Relaxed structures: F-43m AlP(110) on Pna21 CdP2(100)

4 cells of AlP(110) on 3 of CdP2(100), with [001] along [010]; the film is strained by +0.4% and −1.1% in the plane and +0.5% along its normal. The learned potential PET-MAD placed the film on the substrate, for up to three pairs of terminations. DFT then relaxed up to 6 Å on each side of the interface, with the rest of the substrate held and the rest of the film rigid, and the same atoms of each slab alone.

The interface (40 Al, 24 Cd and 88 P atoms), relaxed in r2SCAN+rVV10:
152
Lattice="0 5.4024 0 -15.5102 0 0 0 0 50.4" pbc="T T F"
P -10.988 2.498 6.573
P -5.818 2.498 6.573
P -0.648 2.498 6.573
Cd -12.715 0.645 6.858
Cd -7.545 0.645 6.858
Cd -2.375 0.645 6.858
P -12.099 3.843 7.865
P -6.929 3.843 7.865
P -1.759 3.843 7.865
P -14.8 1.497 8.017
P -9.63 1.497 8.017
P -4.46 1.497 8.017
P -13.722 3.017 9.123
P -8.552 3.017 9.123
P -3.382 3.017 9.123
Cd -15.496 4.845 9.464
Cd -10.326 4.845 9.464
Cd -5.156 4.845 9.464
Cd -12.922 2.16 11.357
Cd -7.752 2.16 11.357
Cd -2.582 2.16 11.357
P -11.135 0.318 11.692
P -5.965 0.318 11.692
P -0.795 0.318 11.692
P -12.153 4.176 12.816
P -6.983 4.176 12.816
P -1.813 4.176 12.816
P -14.738 1.226 12.94
P -9.568 1.226 12.94
P -4.398 1.226 12.94
P -13.72 5.085 14.064
P -8.55 5.085 14.064
P -3.38 5.085 14.064
Cd -15.507 3.242 14.399
Cd -10.337 3.242 14.399
Cd -5.167 3.242 14.399
Cd -12.922 0.541 16.317
Cd -7.752 0.541 16.317
Cd -2.582 0.541 16.317
P -11.135 2.384 16.652
P -5.965 2.384 16.652
P -0.795 2.384 16.652
P -12.153 3.927 17.775
P -6.983 3.927 17.775
P -1.813 3.927 17.775
P -14.738 1.475 17.9
P -9.568 1.475 17.9
P -4.398 1.475 17.9
P -13.72 3.019 19.023
P -8.55 3.019 19.023
P -3.38 3.019 19.023
Cd -15.507 4.861 19.358
Cd -10.337 4.861 19.358
Cd -5.167 4.861 19.358
Cd -7.743 2.154 21.212
Cd -12.939 2.168 21.259
Cd -2.501 2.208 21.35
P -11.148 0.339 21.538
P -5.993 0.339 21.535
P -0.748 0.276 21.753
P -7.077 4.231 22.623
P -9.569 1.264 22.731
P -12.144 4.206 22.688
P -4.399 1.178 22.785
P -14.658 1.272 22.915
P -1.792 4.206 22.99
P -8.595 5.138 23.918
P -3.644 5.005 24.053
P -13.495 5.202 24.089
Cd -5.401 3.129 24.151
Cd -10.329 3.264 24.177
Cd -15.365 3.301 24.418
Al -12.361 0.725 26.145
Al -8.229 0.709 26.122
P -2.357 2.234 26.127
Al -4.11 0.703 26.235
P -6.189 1.902 26.196
P -10.299 1.899 26.25
P -14.166 2.165 26.391
Al -0.575 1.012 26.806
P -8.242 4.662 28.036
Al -10.22 3.327 28.118
Al -6.28 3.305 28.091
P -12.134 4.746 28.097
P -4.355 4.7 28.132
Al -2.46 3.332 28.188
Al -14.046 3.426 28.314
P -0.526 4.683 28.304
Al -8.24 0.613 30.042
Al -4.39 0.638 30.094
Al -12.094 0.655 30.091
P -10.166 2.016 30.098
P -6.318 2.009 30.089
P -2.456 2.001 30.134
Al -0.508 0.694 30.184
P -14.048 1.991 30.164
Al -14.063 3.354 32.055
Al -10.185 3.354 32.055
Al -6.308 3.354 32.055
Al -2.43 3.354 32.055
P -12.124 4.705 32.055
P -8.246 4.705 32.055
P -4.369 4.705 32.055
P -0.491 4.705 32.055
Al -12.124 0.653 33.996
Al -8.246 0.653 33.996
Al -4.369 0.653 33.996
Al -0.491 0.653 33.996
P -14.063 2.004 33.996
P -10.185 2.004 33.996
P -6.308 2.004 33.996
P -2.43 2.004 33.996
Al -14.063 3.354 35.936
Al -10.185 3.354 35.936
Al -6.308 3.354 35.936
Al -2.43 3.354 35.936
P -12.124 4.705 35.936
P -8.246 4.705 35.936
P -4.369 4.705 35.936
P -0.491 4.705 35.936
Al -12.124 0.653 37.877
Al -8.246 0.653 37.877
Al -4.369 0.653 37.877
Al -0.491 0.653 37.877
P -14.063 2.004 37.877
P -10.185 2.004 37.877
P -6.308 2.004 37.877
P -2.43 2.004 37.877
Al -14.062 3.37 39.791
Al -10.184 3.37 39.791
Al -6.307 3.37 39.791
Al -2.429 3.37 39.791
P -12.124 4.729 39.831
P -8.247 4.729 39.831
P -4.369 4.729 39.831
P -0.492 4.729 39.831
P -14.065 2.003 41.734
P -10.187 2.003 41.734
P -6.31 2.003 41.734
P -2.432 2.003 41.734
Al -12.125 0.65 41.832
Al -8.248 0.65 41.832
Al -4.37 0.65 41.832
Al -0.493 0.65 41.832
Al -14.067 3.759 43.26
Al -10.189 3.759 43.26
Al -6.312 3.759 43.26
Al -2.434 3.759 43.26
P -12.129 4.854 43.866
P -8.251 4.854 43.866
P -4.374 4.854 43.866
P -0.496 4.854 43.866

The strained slab of F-43m AlP(110) alone (40 Al and 40 P atoms), relaxed in r2SCAN+rVV10:
80
Lattice="0 5.4024 0 -15.5102 0 0 0 0 32" pbc="T T F"
P -14.058 2.156 7.098
P -10.18 2.154 7.1
P -6.302 2.155 7.099
P -2.425 2.154 7.1
Al -12.12 1.062 7.708
Al -8.242 1.061 7.709
Al -4.366 1.06 7.709
Al -0.488 1.061 7.709
Al -14.055 3.357 9.134
Al -10.177 3.355 9.134
Al -6.299 3.357 9.134
Al -2.422 3.355 9.134
P -12.116 4.707 9.234
P -8.239 4.707 9.235
P -4.36 4.707 9.235
P -0.484 4.707 9.235
P -14.058 2.03 11.134
P -10.181 2.03 11.133
P -6.303 2.03 11.134
P -2.425 2.029 11.134
Al -12.12 0.671 11.179
Al -8.242 0.671 11.179
Al -4.365 0.671 11.178
Al -0.487 0.671 11.178
Al -14.06 3.354 13.091
Al -10.182 3.354 13.091
Al -6.305 3.354 13.091
Al -2.427 3.354 13.091
P -12.121 4.705 13.091
P -8.244 4.705 13.091
P -4.366 4.705 13.091
P -0.489 4.705 13.091
Al -12.121 0.653 15.031
Al -8.244 0.653 15.031
Al -4.366 0.653 15.031
Al -0.489 0.653 15.031
P -14.06 2.004 15.031
P -10.182 2.004 15.031
P -6.305 2.004 15.031
P -2.427 2.004 15.031
Al -14.06 3.354 16.972
Al -10.182 3.354 16.972
Al -6.305 3.354 16.972
Al -2.427 3.354 16.972
P -12.121 4.705 16.972
P -8.244 4.705 16.972
P -4.366 4.705 16.972
P -0.489 4.705 16.972
Al -12.121 0.653 18.913
Al -8.244 0.653 18.913
Al -4.366 0.653 18.913
Al -0.489 0.653 18.913
P -14.06 2.004 18.913
P -10.182 2.004 18.913
P -6.305 2.004 18.913
P -2.427 2.004 18.913
Al -14.059 3.37 20.827
Al -10.182 3.37 20.827
Al -6.304 3.37 20.827
Al -2.426 3.37 20.827
P -12.122 4.729 20.867
P -8.244 4.729 20.867
P -4.366 4.729 20.867
P -0.489 4.729 20.867
P -14.062 2.003 22.77
P -10.185 2.003 22.77
P -6.307 2.003 22.77
P -2.43 2.003 22.77
Al -12.123 0.649 22.868
Al -8.245 0.649 22.868
Al -4.367 0.649 22.868
Al -0.49 0.649 22.868
Al -14.064 3.759 24.296
Al -10.187 3.759 24.296
Al -6.309 3.759 24.296
Al -2.431 3.759 24.296
P -12.126 4.853 24.902
P -8.248 4.853 24.902
P -4.371 4.853 24.902
P -0.493 4.853 24.902
